Relaxed structures from a DFT study of gaseous Rh(allyl)(CO)2; name: (allyl)dicarbonylrhodium

They can include metastable forms and fragments. An ion may have rearranged or come apart. Learned potentials proposed many of the starting structures.

The cation of Rh(allyl)(CO)2 (5 C, 5 H, 2 O and 1 Rh atoms, charge +1, doublet), relaxed in ωB97X-D3(BJ):
13
pbc="F F F"
Rh -0.539 0.41 -0.148
C 0.634 -0.518 1.423
C 1.457 -0.361 0.288
C 1.017 -0.869 -0.952
H 0.873 0.017 2.347
H 0.053 -1.443 1.548
H 2.244 0.405 0.302
H 0.461 -1.818 -0.983
H 1.554 -0.608 -1.868
C -1.881 1.256 1.091
O -2.623 1.703 1.807
C -1.394 0.815 -1.925
O -1.857 1.011 -2.93

The anion of Rh(allyl)(CO)2 (5 C, 5 H, 2 O and 1 Rh atoms, charge -1, doublet), relaxed in ωB97X-D3(BJ):
13
pbc="F F F"
Rh -0.541 0.462 -0.238
C 0.506 -1.435 -0.658
C 0.603 -1.07 0.717
C 1.273 0.125 1.093
H -0.067 -2.33 -0.925
H 1.341 -1.204 -1.33
H 0.025 -1.623 1.467
H 2.113 0.497 0.495
H 1.252 0.443 2.14
C -1.499 1.7 0.79
O -2.03 2.569 1.356
C -1.211 0.861 -1.945
O -1.765 1.004 -2.962
